Relaxed structures: Fm-3m Au(111) on Pa-3 MgTe2(100)

20 cells of Au(111) on 3 of MgTe2(100), with [1-21] along [011]; the film is strained by +2.8% and −1.1% in the plane and −1.1% along its normal. The learned potential PET-MAD placed the film on the substrate, for up to three pairs of terminations. DFT then relaxed up to 6 Å on each side of the interface, with the rest of the substrate held and the rest of the film rigid, and the same atoms of each slab alone.

The strained slab of Fm-3m Au(111) alone (Au100), relaxed in r2SCAN+rVV10:
100
Lattice="7.0431 7.0431 0 -14.0862 7.0431 0 0 0 23.04" pbc="T T F"
Au -0.403 1.841 6.86
Au 2.415 2.545 6.86
Au -5.333 3.249 6.859
Au -2.515 3.954 6.859
Au 0.302 4.658 6.859
Au -7.445 5.362 6.859
Au 3.119 5.362 6.86
Au -4.628 6.066 6.859
Au 5.936 6.067 6.86
Au -12.375 6.771 6.86
Au -1.811 6.771 6.859
Au -9.557 7.475 6.86
Au 1.006 7.476 6.859
Au -6.74 8.179 6.86
Au 3.823 8.18 6.86
Au -3.924 8.884 6.859
Au -1.107 9.588 6.859
Au -8.854 10.293 6.86
Au -6.037 10.996 6.86
Au -3.219 11.701 6.86
Au 0.094 0.245 9.207
Au -2.02 2.357 9.207
Au 0.798 3.062 9.207
Au -6.95 3.765 9.207
Au 3.615 3.766 9.207
Au -4.132 4.47 9.207
Au -1.315 5.174 9.207
Au -9.062 5.879 9.207
Au 1.502 5.879 9.207
Au -6.245 6.583 9.207
Au 4.319 6.583 9.207
Au -3.428 7.287 9.207
Au -11.175 7.992 9.207
Au -0.611 7.991 9.207
Au -8.358 8.696 9.207
Au 2.206 8.696 9.207
Au -5.541 9.4 9.207
Au -2.724 10.104 9.207
Au -7.654 11.514 9.207
Au -4.836 12.218 9.207
Au 1.284 1.451 11.522
Au -3.647 2.86 11.522
Au -0.829 3.564 11.522
Au 1.988 4.269 11.522
Au -5.759 4.973 11.522
Au 4.805 4.973 11.522
Au -2.942 5.677 11.522
Au -10.69 6.382 11.522
Au -0.125 6.382 11.522
Au -7.872 7.086 11.522
Au 2.692 7.086 11.522
Au -5.055 7.79 11.522
Au 5.509 7.79 11.522
Au -2.238 8.495 11.522
Au -9.985 9.199 11.522
Au 0.579 9.199 11.522
Au -7.168 9.903 11.522
Au -4.351 10.607 11.522
Au -1.534 11.312 11.522
Au -6.464 12.72 11.522
Au -0.35 1.928 13.863
Au 2.467 2.633 13.863
Au -5.28 3.337 13.863
Au -2.463 4.041 13.863
Au 0.354 4.745 13.863
Au -7.393 5.45 13.863
Au 3.171 5.45 13.863
Au -4.576 6.154 13.863
Au 5.989 6.154 13.863
Au -12.323 6.858 13.863
Au -1.759 6.858 13.863
Au -9.506 7.563 13.863
Au 1.058 7.563 13.863
Au -6.689 8.267 13.863
Au 3.876 8.267 13.863
Au -3.872 8.971 13.863
Au -1.054 9.676 13.863
Au -8.802 10.38 13.863
Au -5.985 11.084 13.863
Au -3.167 11.789 13.863
Au 0.128 0.296 16.257
Au -1.985 2.409 16.257
Au 0.833 3.113 16.257
Au -6.915 3.817 16.257
Au 3.65 3.818 16.257
Au -4.098 4.522 16.257
Au -1.28 5.226 16.257
Au -9.028 5.93 16.257
Au 1.537 5.93 16.257
Au -6.21 6.635 16.257
Au 4.354 6.635 16.257
Au -3.393 7.339 16.257
Au -11.141 8.043 16.257
Au -0.576 8.043 16.257
Au -8.323 8.748 16.257
Au 2.241 8.748 16.257
Au -5.506 9.452 16.257
Au -2.689 10.156 16.257
Au -7.619 11.565 16.257
Au -4.802 12.269 16.257
